Relaxed structures: Cs2RbRhF6

Shear strain was applied to Cs2RbRhF6 between [11-20] and [0001]. The strain is the decrease of the right angle between them, in hundredths of a radian. Indices refer to the conventional cell of the ordered crystal (R-3). On the cubic axes of the simpler crystal in which Rb and Cs aren't told apart, [0001] is of the type <111> and [11-20] is of the type <110>. Only the atoms relaxed in the strained cells.

Cs2RbRhF6 (R-3), +0.75% shear strain between [11-20] and [0001], relaxed in PBEsol (doubtful):
{"group": "P-1", "cell": {"a": 6.459, "b": 6.479, "c": 6.499, "alpha": 60.36, "beta": 60.47, "gamma": 60.57}, "sites": [["Cs", "2i", 0.2502, 0.2507, 0.2516], ["F", "2i", 0.2642, 0.3049, 0.7114], ["F", "2i", 0.2867, 0.7327, 0.6964], ["F", "2i", 0.3047, 0.7154, 0.2655], ["Rb", "1a", 0, 0, 0], ["Rh", "1h", 0.5, 0.5, 0.5]]}

Cs2RbRhF6 (R-3), +1.5% shear strain between [11-20] and [0001], relaxed in PBEsol (doubtful):
{"group": "P-1", "cell": {"a": 6.439, "b": 6.479, "c": 6.519, "alpha": 60.26, "beta": 60.46, "gamma": 60.67}, "sites": [["Cs", "2i", 0.2496, 0.2506, 0.2525], ["F", "2i", 0.2623, 0.3059, 0.7092], ["F", "2i", 0.2869, 0.7314, 0.6968], ["F", "2i", 0.3055, 0.7175, 0.265], ["Rb", "1a", 0, 0, 0], ["Rh", "1h", 0.5, 0.5, 0.5]]}

Cs2RbRhF6 (R-3), +2.25% shear strain between [11-20] and [0001], relaxed in PBEsol (doubtful):
{"group": "P-1", "cell": {"a": 6.419, "b": 6.479, "c": 6.525, "alpha": 119.63, "beta": 90.53, "gamma": 119.23}, "sites": [["Cs", "2i", 0.2491, 0.4961, 0.7466], ["F", "2i", 0.2601, 0.9856, 0.2928], ["F", "2i", 0.2872, 0.5727, 0.3033], ["F", "2i", 0.3065, 0.0164, 0.7357], ["Rb", "1a", 0, 0, 0], ["Rh", "1f", 0.5, 0, 0.5]]}
